Relaxed structures from a DFT study of these cases:
- bis(ethylbenzene)molybdenum adsorbed on a full inhibitor layer of butylphosphonic acid (bound by BuPO3H2 → PC4H10O3* + ½ H2; 5.4 per nm²) on bare W(110)
- the reaction [C4H11O3P]* + Mo(PhEt)2 → [C4H11O3P]Mo(PhEt)* + PhEt (Mo(PhEt)2 = bis(ethylbenzene)molybdenum) at a full inhibitor layer of butylphosphonic acid (bound by BuPO3H2 → PC4H10O3* + ½ H2; 5.4 per nm²) on bare W(110)
- the reaction Mo(PhEt)2 → C16H19Mo* + H* (by C-H scission; Mo(PhEt)2 = bis(ethylbenzene)molybdenum) at a full inhibitor layer of butylphosphonic acid (bound by BuPO3H2 → PC4H10O3* + ½ H2; 5.4 per nm²) on bare W(110)
- bis(ethylbenzene)molybdenum adsorbed on a full inhibitor layer of butylphosphonic acid (bound by BuPO3H2 → PC4H10O3* + ½ H2; 5.4 per nm²), less one molecule per cell, on bare W(110)
- the reaction Mo(PhEt)2 → C16H19Mo* + H* (by C-H scission; Mo(PhEt)2 = bis(ethylbenzene)molybdenum) at a full inhibitor layer of butylphosphonic acid (bound by BuPO3H2 → PC4H10O3* + ½ H2; 5.4 per nm²), less one molecule per cell, on bare W(110)
- the reaction [C4H10O3P]* + Mo(PhEt)2 → [C4H10O3P]Mo(PhEt)* + PhEt (Mo(PhEt)2 = bis(ethylbenzene)molybdenum) at a full inhibitor layer of butylphosphonic acid (bound by BuPO3H2 → PC4H10O3* + ½ H2; 5.4 per nm²), less one molecule per cell, on bare W(110)

They can include metastable forms and reference structures, such as a clean host or a free molecule. Learned potentials proposed many of the starting structures, and made any amorphous part.

A slab (C44H90MoO21P7W84), relaxed in r2SCAN+rVV10 with the first 42 atoms held:
247
Lattice="12.9382 0 0 -5.9863 11.47 0 0 0 35" pbc="T T F"
W 3.862 0.273 6
W 11.586 0.819 6
W 6.373 1.365 6
W 1.159 1.912 6
W 8.883 2.458 6
W 3.669 3.004 6
W -1.545 3.55 6
W 6.179 4.096 6
W 0.965 4.643 6
W 8.69 5.189 6
W 3.476 5.735 6
W -1.738 6.281 6
W 5.986 6.827 6
W 0.772 7.374 6
W 8.497 7.92 6
W 3.283 8.466 6
W -1.931 9.012 6
W 5.793 9.558 6
W 0.579 10.104 6
W -4.635 10.651 6
W 3.09 11.197 6
W 0 0 8.235
W 7.724 0.546 8.235
W 2.51 1.092 8.235
W 10.235 1.639 8.235
W 5.021 2.185 8.235
W -0.193 2.731 8.235
W 7.531 3.277 8.235
W 2.317 3.823 8.235
W 10.042 4.37 8.235
W 4.828 4.916 8.235
W -0.386 5.462 8.235
W 7.338 6.008 8.235
W 2.124 6.554 8.235
W -3.09 7.101 8.235
W 4.635 7.647 8.235
W -0.579 8.193 8.235
W 7.145 8.739 8.235
W 1.931 9.285 8.235
W -3.283 9.832 8.235
W 4.441 10.378 8.235
W -0.772 10.924 8.235
W -1.724 6.277 10.45
W -1.929 9.015 10.447
W 0.572 10.092 10.446
W 3.861 0.279 10.463
W 11.596 0.84 10.477
W 6.378 1.367 10.473
W 1.144 1.905 10.483
W 8.893 2.474 10.473
W 3.672 3.006 10.472
W -1.558 3.519 10.485
W 6.187 4.104 10.473
W 0.963 4.639 10.469
W 8.693 5.181 10.478
W 3.482 5.742 10.463
W 5.981 6.828 10.475
W 0.785 7.395 10.465
W 8.487 7.913 10.454
W 3.278 8.459 10.461
W 5.786 9.565 10.482
W -4.643 10.652 10.465
W 3.095 11.208 10.479
W 7.715 0.532 12.571
W 2.349 3.834 12.615
W -0.391 5.444 12.557
W 2.076 6.573 12.645
W -3.045 7.129 12.612
W -3.294 9.812 12.58
W 4.423 10.379 12.59
W -0.768 10.932 12.645
W 2.533 1.049 12.662
W 5.018 2.195 12.67
W -0.177 2.706 12.748
W 7.52 3.3 12.7
W 10.057 4.389 12.67
W 4.849 4.932 12.683
W 7.368 6.005 12.669
W 4.608 7.651 12.693
W -0.575 8.191 12.672
W 7.13 8.726 12.691
W 1.94 9.337 12.699
W 6.948 11.456 12.713
W 10.259 1.645 12.852
H 8.525 1.856 13.611
O 2.728 0.82 14.816
O 4.978 5.02 14.773
O 7.562 6.096 14.784
O 1.639 6.707 14.815
O -3.036 7.223 14.75
O -0.445 8.137 14.821
O 7.185 8.746 14.813
O 1.869 9.241 14.815
O -0.958 10.967 14.801
O 6.978 11.261 14.793
O 4.983 2.33 14.87
O 0.163 2.576 14.89
O 7.35 3.325 14.901
O 2.498 3.668 14.858
O 4.529 7.499 14.861
O -3.199 9.816 14.904
H 3.322 3.147 15.048
O 9.702 4.756 15.021
C 10.3 1.289 15.142
H 9.04 4.031 15.14
H -2.848 8.899 15.075
H 9.613 0.449 15.299
H 11.303 0.9 15.282
P 8.972 6.168 15.317
P 1.009 8.081 15.294
P -2.39 11.149 15.298
H 6.293 0.282 15.393
H 0.889 5.538 15.439
H 4.767 8.949 15.471
P 6.659 9.978 15.54
P 6.333 2.426 15.587
P 1.146 3.374 15.678
P 4.662 6.201 15.668
O 6.925 0.968 15.751
H 2.588 6.174 15.83
O 5.119 9.819 15.826
O 0.585 4.777 16.042
H 10.83 3.073 16.228
C 10.089 2.282 16.312
H 9.092 2.726 16.287
O 3.334 5.921 16.46
H 6.542 5.563 16.848
H 6.37 7.283 16.816
H 2.61 2.058 16.88
C 5.829 6.36 17.011
H -4.444 9.959 16.954
H -1.782 4.656 17.148
C 8.972 6.462 17.079
H -1.893 7.09 17.062
C 1.095 7.962 17.097
C 7.446 10.184 17.145
C -2.269 11.248 17.083
C 1.703 2.58 17.182
H 5.169 3.622 17.235
H 8.436 7.412 17.167
H -1.062 9.488 17.182
H 4.469 0.555 17.255
C 6.111 3.065 17.272
H 1.111 6.894 17.323
H 3.214 8.245 17.299
H -5.555 11.26 17.336
H 0.979 1.794 17.398
H 6.899 3.812 17.377
H 2.778 0.142 17.497
H 0.169 8.339 17.525
H 2.297 9.711 17.485
H 8.18 0.937 17.642
H 8.378 5.708 17.6
C 10.213 1.606 17.654
C -2.587 6.551 17.716
C 2.299 8.648 17.738
H -2.686 9.254 17.766
C -1.849 9.957 17.77
H -0.702 2.186 18.044
C -2.036 5.185 18.065
C 9.117 0.894 18.177
H 6.188 1.093 18.217
H 6.924 8.37 18.214
H 1.369 4.386 18.324
C 11.424 1.556 18.376
C 1.96 3.48 18.397
H 2.999 3.811 18.382
H 0.011 5.717 18.368
C 5.243 6.305 18.418
C 6.98 9.442 18.391
C 6.151 2.145 18.51
H 4.47 5.536 18.465
H 10.135 4.585 18.568
H -2.681 7.14 18.633
H 4.735 7.248 18.643
H 5.971 9.762 18.652
C -0.805 5.278 18.933
H 4.073 1.96 18.973
H 7.087 2.325 19.047
H -0.416 10.736 19.148
H 2.666 6.316 19.163
C -1.38 10.22 19.199
C 9.256 0.021 19.271
H -0.507 4.293 19.286
H 6.737 5.041 19.305
C 2.348 8.471 19.26
H -4.063 9.124 19.336
C 4.971 2.367 19.445
H 7.083 6.748 19.446
C 11.61 0.652 19.455
H 4.792 3.443 19.545
C 6.272 6.016 19.498
C -4.974 9.696 19.537
H -4.667 10.75 19.516
H -0.624 8.223 19.613
H 3.315 8.85 19.604
H 2.413 10.947 19.641
H 0.58 2.521 19.735
C 1.643 2.782 19.717
H 1.592 9.112 19.726
H -2.073 10.926 19.672
H 2.187 1.832 19.783
H -0.964 5.906 19.812
H 1.095 6.779 19.792
C 2.148 7.052 19.778
H 12.573 0.557 19.942
C 4.536 11.31 19.874
C -1.244 8.988 20.082
Mo 9.969 1.952 20.182
H -2.216 8.538 20.297
H 8.537 5.701 20.44
H -2.668 5.927 20.523
H 4.655 10.605 20.689
H 5.587 0.77 20.791
C 5.142 1.766 20.835
H 2.519 6.956 20.8
C 1.95 3.648 20.93
H 1.363 4.568 20.904
C 5.653 6.028 20.888
C 7.458 9.349 20.928
H 3.003 3.934 20.961
H 4.878 5.262 20.978
H 7.16 8.302 20.999
H -0.784 9.245 21.04
H 7.479 3.62 21.126
C 9.415 5.522 21.06
H 5.18 6.991 21.094
H 6.594 9.957 21.201
C 9.586 4.051 21.29
H 4.183 1.68 21.351
C 8.447 3.218 21.407
H 5.789 2.387 21.455
H -1.201 4.149 21.546
C 10.856 3.523 21.637
H 6.396 5.845 21.668
H -4.707 9.523 21.679
C 8.547 1.905 21.922
H 1.718 3.126 21.861
H 7.67 1.279 22.029
C 10.971 2.223 22.176
H -3.8 7.329 22.244
C 9.818 1.415 22.329
H 11.946 1.828 22.444
C 9.278 6.257 22.397
H 9.908 0.411 22.73
H 8.429 5.88 22.969
H -2.765 6.113 23.005

A slab (C44H90MoO21P7W84), relaxed in r2SCAN+rVV10 with the first 42 atoms held:
247
Lattice="12.9382 0 0 -5.9863 11.47 0 0 0 35" pbc="T T F"
W 3.862 0.273 6
W 11.586 0.819 6
W 6.373 1.365 6
W 1.159 1.912 6
W 8.883 2.458 6
W 3.669 3.004 6
W -1.545 3.55 6
W 6.179 4.096 6
W 0.965 4.643 6
W 8.69 5.189 6
W 3.476 5.735 6
W -1.738 6.281 6
W 5.986 6.827 6
W 0.772 7.374 6
W 8.497 7.92 6
W 3.283 8.466 6
W -1.931 9.012 6
W 5.793 9.558 6
W 0.579 10.104 6
W -4.635 10.651 6
W 3.09 11.197 6
W 0 0 8.235
W 7.724 0.546 8.235
W 2.51 1.092 8.235
W 10.235 1.639 8.235
W 5.021 2.185 8.235
W -0.193 2.731 8.235
W 7.531 3.277 8.235
W 2.317 3.823 8.235
W 10.042 4.37 8.235
W 4.828 4.916 8.235
W -0.386 5.462 8.235
W 7.338 6.008 8.235
W 2.124 6.554 8.235
W -3.09 7.101 8.235
W 4.635 7.647 8.235
W -0.579 8.193 8.235
W 7.145 8.739 8.235
W 1.931 9.285 8.235
W -3.283 9.832 8.235
W 4.441 10.378 8.235
W -0.772 10.924 8.235
W -1.725 6.276 10.448
W -1.929 9.017 10.444
W 0.574 10.093 10.441
W 3.861 0.283 10.468
W 11.594 0.838 10.469
W 6.374 1.371 10.47
W 1.149 1.901 10.481
W 8.89 2.475 10.474
W 3.668 3.012 10.484
W -1.559 3.516 10.473
W 6.18 4.105 10.484
W 0.968 4.637 10.474
W 8.687 5.181 10.476
W 3.485 5.741 10.473
W 5.981 6.827 10.48
W 0.788 7.393 10.459
W 8.489 7.913 10.457
W 3.28 8.458 10.459
W 5.79 9.565 10.479
W -4.64 10.651 10.466
W 3.097 11.208 10.471
W 7.719 0.536 12.558
W 2.335 3.836 12.638
W -0.391 5.446 12.551
W -3.04 7.123 12.618
W -3.277 9.806 12.584
W 4.426 10.388 12.58
W -0.754 10.938 12.642
W 2.536 1.046 12.674
W 5.015 2.203 12.691
W -0.201 2.704 12.714
W 7.508 3.297 12.705
W 10.051 4.381 12.651
W 4.835 4.941 12.718
W 7.372 6.004 12.674
W 2.079 6.576 12.651
W 4.618 7.665 12.695
W -0.571 8.19 12.654
W 7.146 8.729 12.692
W 1.948 9.343 12.69
W 6.947 11.46 12.705
W 10.237 1.641 12.86
H 8.498 1.852 13.623
O 5.008 2.321 14.834
O -0.03 2.617 14.827
O 4.989 5.099 14.82
O 7.597 6.055 14.798
O 1.662 6.739 14.821
O -3.008 7.149 14.774
O -0.45 8.15 14.764
O 7.253 8.775 14.806
O 1.864 9.27 14.818
O -0.896 10.965 14.787
O 6.973 11.293 14.774
O 2.774 0.786 14.873
O 7.363 3.328 14.935
O 9.751 4.655 14.909
O 4.584 7.581 14.856
O -3.123 9.783 14.904
O 2.356 3.606 15.015
H 2.96 2.831 15.101
H 9.109 3.915 15.054
H -2.759 8.876 15.079
C 10.227 1.305 15.203
H 9.47 0.522 15.328
H 11.195 0.821 15.298
P 9.02 6.056 15.296
P 0.996 8.109 15.269
P -2.317 11.113 15.321
H 0.874 5.636 15.36
H 6.371 0.334 15.486
H 4.856 8.971 15.52
P 6.746 10.005 15.547
P 6.304 2.479 15.622
P 0.889 3.441 15.66
P 4.722 6.306 15.7
O 0.399 4.89 15.889
H 2.647 6.255 15.867
O 5.241 9.798 15.948
O 6.887 1.043 15.951
C 10.118 2.237 16.446
H 9.251 2.899 16.408
H 11.005 2.875 16.482
O 3.395 6.081 16.517
H 6.485 7.408 16.807
H -4.268 10.162 16.805
H 6.599 5.685 16.94
H -1.673 6.433 16.881
H 5.164 3.967 17.029
C 5.908 6.513 17.042
H 1.566 1.737 17.089
C 9.141 6.085 17.076
C 0.926 7.981 17.06
C -5.305 10.303 17.08
C -2.141 11.23 17.106
H 4.761 0.346 17.192
C 5.929 3.218 17.234
H -5.42 11.377 17.243
C 1.091 2.707 17.262
H 1.455 7.069 17.343
H -0.126 7.798 17.289
H -2.095 4.83 17.433
H 8.752 7.056 17.4
H 3.037 0.398 17.469
H 6.827 3.769 17.525
H 8.498 5.319 17.516
C -2.358 5.886 17.536
H 0.081 2.504 17.644
H 0.937 10.071 17.63
H 11.726 0.328 17.675
H -1.23 9.347 17.677
H 2.509 9.318 17.69
C 9.922 1.481 17.754
H 2.875 3.778 17.881
C 1.449 9.141 17.899
C -2.006 10.023 18.037
H -2.934 9.445 18.064
C 10.799 0.474 18.206
H 8.072 2.466 18.208
H 4.427 2.072 18.264
C 1.867 3.565 18.255
H 1.373 4.536 18.343
H 6.037 1.378 18.367
C 5.483 2.318 18.389
H 7.924 8.629 18.394
H 6.281 9.222 18.378
C 7.324 9.544 18.362
C 8.731 1.662 18.496
C 5.325 6.565 18.455
H 4.564 5.788 18.576
H 4.792 7.51 18.596
H -0.01 6.273 18.934
C -2.172 6.319 18.98
H -2.268 7.406 19.051
C 4.438 11.044 19.233
H 2.355 6.936 19.342
H -0.772 4.767 19.418
H 6.901 5.441 19.393
H 7.148 7.164 19.444
C 1.223 8.799 19.373
C -1.671 10.546 19.441
H -0.628 10.879 19.447
C 8.335 0.777 19.526
C -0.83 5.852 19.514
C 6.382 6.394 19.542
H 0.233 8.35 19.463
H 5.096 10.244 19.534
H -4.249 10.703 19.542
H 2.62 2.052 19.58
C 1.919 2.892 19.618
H -2.986 5.9 19.584
C -5.294 10.388 19.595
H -5.884 11.31 19.562
H -2.262 11.453 19.605
C 5.671 2.998 19.74
H 5.152 3.959 19.713
H 0.942 2.442 19.814
H 6.732 3.233 19.875
C 2.255 7.841 19.947
C 3.197 11.179 19.885
H 7.397 0.918 20.047
H 3.239 8.312 19.981
H 1.19 9.706 19.977
Mo 10.296 1.591 20.251
H 3.266 4.313 20.554
H -0.675 6.118 20.563
H -1.27 8.733 20.597
H -2.952 9.239 20.604
C -1.924 9.602 20.607
C 2.29 3.858 20.733
H 2.932 10.503 20.688
H 4.143 1.881 20.817
H 1.566 4.675 20.789
C 5.177 2.196 20.939
H -0.261 3.566 20.863
C 5.793 6.444 20.945
C 7.387 9.673 20.915
H 1.995 7.531 20.963
H 7.924 8.723 20.974
H 6.326 9.451 21.045
H 5.77 1.294 21.104
H 10.433 4.603 21.091
H 5.084 5.63 21.112
H 5.253 7.379 21.109
C -1.073 2.988 21.269
C 10.595 3.581 21.41
H 7.997 4.247 21.446
H 0.126 1.198 21.561
H -1.762 10.122 21.555
C -0.851 1.652 21.677
H 2.32 3.369 21.709
H 6.57 6.371 21.71
H -5.238 10.283 21.765
H 5.228 2.794 21.851
C 9.518 2.861 21.984
H 7.409 2.796 22.243
C 11.029 0.927 22.275
C 8.209 3.538 22.252
C 9.762 1.534 22.432
H 5.191 11.367 22.581
H 8.941 0.96 22.852
C 8.21 4.274 23.594
H 8.981 5.047 23.612
H 7.246 4.75 23.782
H 8.415 3.584 24.415

A slab (C28H70O21P7W84), relaxed in r2SCAN+rVV10 with the first 42 atoms held:
210
Lattice="12.9382 0 0 -5.9863 11.47 0 0 0 30" pbc="T T F"
W 3.862 0.273 6
W 11.586 0.819 6
W 6.373 1.365 6
W 1.159 1.912 6
W 8.883 2.458 6
W 3.669 3.004 6
W -1.545 3.55 6
W 6.179 4.096 6
W 0.965 4.643 6
W 8.69 5.189 6
W 3.476 5.735 6
W -1.738 6.281 6
W 5.986 6.827 6
W 0.772 7.374 6
W 8.497 7.92 6
W 3.283 8.466 6
W -1.931 9.012 6
W 5.793 9.558 6
W 0.579 10.104 6
W -4.635 10.651 6
W 3.09 11.197 6
W 0 0 8.235
W 7.724 0.546 8.235
W 2.51 1.092 8.235
W 10.235 1.639 8.235
W 5.021 2.185 8.235
W -0.193 2.731 8.235
W 7.531 3.277 8.235
W 2.317 3.823 8.235
W 10.042 4.37 8.235
W 4.828 4.916 8.235
W -0.386 5.462 8.235
W 7.338 6.008 8.235
W 2.124 6.554 8.235
W -3.09 7.101 8.235
W 4.635 7.647 8.235
W -0.579 8.193 8.235
W 7.145 8.739 8.235
W 1.931 9.285 8.235
W -3.283 9.832 8.235
W 4.441 10.378 8.235
W -0.772 10.924 8.235
W -1.54 3.55 10.432
W 3.865 0.283 10.473
W 11.585 0.825 10.465
W 6.371 1.366 10.485
W 1.155 1.909 10.469
W 8.894 2.458 10.457
W 3.668 3.011 10.488
W 6.181 4.099 10.476
W 0.972 4.639 10.476
W 8.691 5.192 10.472
W 3.483 5.736 10.479
W -1.729 6.286 10.453
W 5.98 6.821 10.488
W 0.787 7.395 10.463
W 8.485 7.91 10.464
W 3.286 8.46 10.481
W -1.934 9.018 10.452
W 5.787 9.549 10.494
W 0.574 10.104 10.468
W -4.646 10.652 10.459
W 3.079 11.179 10.461
W -0.403 5.453 12.549
W 7.729 0.542 12.641
W 10.236 1.635 12.561
W 7.569 3.27 12.636
W 10.064 4.377 12.635
W -3.057 7.119 12.644
W -3.311 9.813 12.587
W 0.003 0.025 12.663
W 2.541 1.068 12.661
W 5.05 2.193 12.703
W -0.218 2.734 12.689
W 2.325 3.823 12.653
W 4.84 4.906 12.73
W 7.375 6.004 12.69
W 2.066 6.562 12.665
W 4.612 7.617 12.702
W -0.586 8.192 12.669
W 7.121 8.726 12.698
W 1.942 9.324 12.695
W 4.438 10.371 12.662
W -0.788 10.928 12.656
O 6.889 11.444 14.748
O -0.233 2.681 14.829
O 7.656 3.172 14.801
O 4.976 5.009 14.818
O 7.614 6 14.838
O -3.017 7.126 14.839
O -0.477 8.159 14.795
O 1.858 9.242 14.825
O 2.747 0.849 14.871
O 5.256 2.228 14.921
O 9.767 4.588 14.95
O 1.611 6.714 14.864
O 4.558 7.499 14.907
O 7.035 8.884 14.918
O -3.273 9.825 14.866
O -0.991 10.939 14.884
H 9.064 3.872 15.033
H 2.658 2.55 15.086
O 2.23 3.451 15.095
H -2.955 8.91 15.081
H 4.457 9.153 15.139
O 4.767 10.101 15.055
H 6.617 0.041 15.191
O 7.328 0.73 15.191
P 9.041 5.997 15.335
P 0.967 8.096 15.282
P -2.43 11.115 15.336
P 6.677 2.188 15.421
H 0.83 5.613 15.416
P 6.363 10.166 15.356
P 0.745 3.404 15.693
P 4.675 6.196 15.712
H 2.593 6.193 15.885
O 0.379 4.878 15.983
O 3.341 5.963 16.515
H 6.593 5.526 16.849
H -1.733 5.35 16.969
H 6.374 7.24 16.98
H 0.992 1.557 17.115
C 9.119 5.924 17.129
C 5.851 6.286 17.076
C 0.973 8.074 17.081
C 6.472 10.554 17.115
C -2.532 11.083 17.136
H 11.887 0.019 17.164
C 6.823 2.552 17.182
C 0.838 2.624 17.294
H 6.542 3.606 17.264
H 0.086 10.023 17.309
H -5.42 10.836 17.278
H 2.669 0.322 17.413
H 7.9 2.491 17.385
H 8.593 5.007 17.417
H 0.121 7.47 17.409
H 1.877 7.546 17.393
H -3.685 9.258 17.359
H 1.833 10.017 17.376
H 4.387 0.022 17.519
H 8.554 6.756 17.554
H -1.959 9.054 17.601
H -0.163 2.727 17.732
C -2.385 5.888 17.66
H -1.998 6.91 17.701
C 0.943 9.467 17.701
H 2.895 3.035 17.798
C -2.798 9.732 17.796
H 4.975 1.869 18.021
H 5.072 9.128 17.964
H 6.273 0.675 18.087
C 6.047 1.74 18.204
C 1.897 3.234 18.207
H 1.799 4.324 18.199
C 6.017 9.619 18.222
H 6.756 8.823 18.357
H 4.721 5.133 18.509
C 5.28 6.076 18.478
H 4.547 6.854 18.714
H 10.364 4.183 18.948
H -0.152 4.956 18.943
C -2.294 5.241 19.039
C 0.888 9.422 19.226
H 7.103 5.279 19.31
C -2.996 9.908 19.298
H 4.983 11.048 19.45
C 6.369 6.059 19.546
H 6.922 7.003 19.51
H -0.05 8.951 19.546
H 3.01 9.101 19.468
C 5.859 10.392 19.533
H -3.864 10.56 19.461
C 6.356 2.176 19.632
C 1.805 2.725 19.64
C -0.897 5.358 19.633
H 2.06 7.624 19.619
H -4.039 8.038 19.632
H 0.863 10.447 19.605
H 2.111 1.672 19.68
H 6.152 3.249 19.716
H 9.908 5.691 19.715
H -2.134 10.444 19.713
H 6.721 11.06 19.655
H 7.43 2.056 19.824
H -0.632 6.404 19.813
C 2.071 8.692 19.85
H 0.759 2.749 19.966
H -2.309 7.961 19.951
C -3.192 8.597 20.04
H 3.69 3.598 20.242
H 4.485 1.448 20.451
C 2.654 3.562 20.585
H 2.289 4.591 20.62
H -0.809 4.825 20.582
H 4.907 8.794 20.648
H 5.848 0.372 20.736
C 5.552 1.421 20.683
C 5.733 9.499 20.758
H 2.078 8.795 20.937
H 6.645 8.916 20.91
C 5.827 5.844 20.953
H 5.357 4.863 21.052
H -3.381 8.759 21.103
H 5.071 6.591 21.201
H 2.653 3.166 21.603
H 5.687 1.854 21.676
H 6.62 5.909 21.701
H 5.555 10.083 21.663

A slab (C36H80MoO21P7W84), relaxed in r2SCAN+rVV10 with the first 42 atoms held:
229
Lattice="12.9382 0 0 -5.9863 11.47 0 0 0 35" pbc="T T F"
W 3.862 0.273 6
W 11.586 0.819 6
W 6.373 1.365 6
W 1.159 1.912 6
W 8.883 2.458 6
W 3.669 3.004 6
W -1.545 3.55 6
W 6.179 4.096 6
W 0.965 4.643 6
W 8.69 5.189 6
W 3.476 5.735 6
W -1.738 6.281 6
W 5.986 6.827 6
W 0.772 7.374 6
W 8.497 7.92 6
W 3.283 8.466 6
W -1.931 9.012 6
W 5.793 9.558 6
W 0.579 10.104 6
W -4.635 10.651 6
W 3.09 11.197 6
W 0 0 8.235
W 7.724 0.546 8.235
W 2.51 1.092 8.235
W 10.235 1.639 8.235
W 5.021 2.185 8.235
W -0.193 2.731 8.235
W 7.531 3.277 8.235
W 2.317 3.823 8.235
W 10.042 4.37 8.235
W 4.828 4.916 8.235
W -0.386 5.462 8.235
W 7.338 6.008 8.235
W 2.124 6.554 8.235
W -3.09 7.101 8.235
W 4.635 7.647 8.235
W -0.579 8.193 8.235
W 7.145 8.739 8.235
W 1.931 9.285 8.235
W -3.283 9.832 8.235
W 4.441 10.378 8.235
W -0.772 10.924 8.235
W 3.862 0.284 10.477
W 11.593 0.824 10.49
W 6.374 1.367 10.477
W 1.148 1.91 10.485
W 8.9 2.465 10.465
W 3.67 3.007 10.475
W -1.545 3.54 10.459
W 6.188 4.098 10.486
W 0.963 4.643 10.471
W 8.691 5.185 10.487
W 3.482 5.739 10.477
W -1.734 6.284 10.46
W 5.975 6.802 10.467
W 0.782 7.395 10.461
W 8.484 7.911 10.463
W 3.286 8.457 10.465
W -1.939 9.018 10.461
W 5.791 9.553 10.474
W 0.565 10.1 10.452
W -4.635 10.673 10.46
W 3.083 11.189 10.458
W 7.727 0.546 12.586
W 10.25 1.633 12.622
W 2.337 3.84 12.624
W -0.405 5.45 12.556
W 7.141 8.721 12.553
W -3.317 9.813 12.608
W 4.434 10.348 12.638
W 2.525 1.065 12.69
W 5.039 2.197 12.69
W -0.173 2.717 12.723
W 7.566 3.266 12.676
W 10.062 4.363 12.663
W 4.846 4.93 12.716
W 7.367 5.999 12.707
W 2.067 6.596 12.652
W -3.06 7.114 12.66
W 4.638 7.612 12.687
W -0.597 8.199 12.67
W 1.922 9.331 12.661
W -0.793 10.936 12.661
W 6.949 11.456 12.726
O 1.813 9.345 14.748
O 2.689 0.844 14.805
O 5.154 2.279 14.822
O 1.61 6.834 14.846
O -3.01 7.104 14.803
O -0.495 8.207 14.822
O 0.167 2.648 14.91
O 7.56 3.174 14.878
O 2.379 3.807 14.867
O 4.839 5.022 14.916
O 7.59 6.068 14.886
O 4.719 7.564 14.916
O 4.529 10.097 14.896
O -1.015 10.984 14.858
O 6.836 11.213 14.86
H 9.639 0.904 14.951
O -3.238 9.825 14.995
H 11.095 1.948 15.068
H 8.963 3.91 15.117
O 9.695 4.597 15.064
H -2.767 8.974 15.147
H 4.624 9.112 15.112
H 3.242 4.14 15.223
H 6.396 0.142 15.346
P 0.956 8.212 15.287
H 0.772 5.747 15.378
P 9.022 6.04 15.387
P -2.446 11.191 15.355
O 7.121 0.805 15.528
P 6.505 2.273 15.512
C 10.518 1.163 15.573
P 5.525 11.134 15.607
P 1.018 3.593 15.69
P 4.659 6.284 15.765
H 2.546 6.435 15.807
O 0.325 4.971 15.875
O 3.266 6.155 16.481
H 9.227 2.381 16.729
C 10.031 1.667 16.925
H 2.249 10.09 16.936
H 6.624 5.838 17.001
H -1.797 6.917 16.962
O 5.691 10.605 17.038
C 1.079 8.284 17.089
C -2.453 11.43 17.133
C 6.234 2.784 17.226
H -1.43 3.189 17.166
C 9.12 6.203 17.175
C 5.711 6.384 17.216
H 3.864 0.998 17.254
H 2.559 2.757 17.253
C 1.503 3.036 17.329
H 6.512 3.84 17.268
H 6.001 7.438 17.33
H 3.188 8.677 17.349
H 5.147 2.76 17.362
H 8.559 7.111 17.432
H -3.506 11.398 17.44
H 9.587 0.842 17.494
H 0.957 2.113 17.545
H 1.181 7.265 17.472
H 0.123 8.656 17.461
C 2.239 9.186 17.549
H 8.598 5.363 17.644
H -0.592 10.455 17.558
C 11.104 2.354 17.749
H -1.902 5.327 17.673
C -2.37 6.315 17.674
H 11.924 1.648 17.932
H -2 9.498 17.965
C -1.593 10.514 17.994
H 6.731 0.935 18.227
H 1.898 4.981 18.164
C 6.916 2.007 18.349
H 7.995 2.123 18.286
C 1.303 4.098 18.416
H 0.258 4.424 18.422
H 4.743 4.84 18.405
C 5.041 5.89 18.502
H 4.117 6.448 18.663
Mo 6.364 10.375 18.918
H 9.754 3.558 18.953
H -2.783 7.933 19
C 2.172 9.588 19.018
C 10.571 2.842 19.082
C -2.278 6.964 19.053
H 1.276 10.196 19.18
H 3.028 10.242 19.23
H -1.226 7.183 19.266
H -3.704 9.908 19.321
C -1.481 11.027 19.438
H 5.291 0.308 19.461
H 1.55 0.828 19.552
H 6.887 5.532 19.551
H 3.589 0.083 19.715
H 10.19 2 19.665
C 6.459 2.482 19.723
H -1.589 3.33 19.673
C 5.95 6.082 19.701
H 6.222 7.137 19.727
H 5.37 2.381 19.806
H 2.716 3.236 19.797
C 1.685 3.612 19.807
H 6.667 3.551 19.808
H 1.383 7.705 19.777
H 3.135 7.878 19.92
C -4.608 10.151 19.854
C 0.954 0.031 19.977
H 9.032 5.888 20.022
C 2.186 8.417 19.988
H 1.052 2.765 20.085
C -2.869 6.177 20.214
H 7.836 8.08 20.216
H -0.369 9.311 20.196
C 7.514 9.104 20.348
H -2.303 5.267 20.412
C -1.189 9.966 20.492
C 12.633 0.318 20.572
H -0.67 1.339 20.6
H 2.198 5.556 20.613
H -2.062 9.34 20.681
H 7.025 0.666 20.783
C 1.544 4.713 20.847
C 7.147 1.749 20.866
H 8.219 1.956 20.866
H 0.518 5.091 20.876
C 6.257 9.399 20.932
H 4.966 4.642 21.004
C 5.306 5.681 21.019
H 2.064 8.745 21.023
C 5.8 10.74 21.034
H -2.864 6.777 21.126
H 10.006 0.439 21.16
H 4.433 6.304 21.228
H 5.595 8.595 21.234
H -0.913 10.434 21.44
H 3.798 10.206 21.515
C 4.475 11.051 21.665
H 6.75 2.058 21.834
H 1.798 4.358 21.847
H 6 5.795 21.855
C 4.604 11.349 23.16
H 11.252 0.73 23.33
H 9.619 0.108 23.601
H 5.026 10.492 23.689
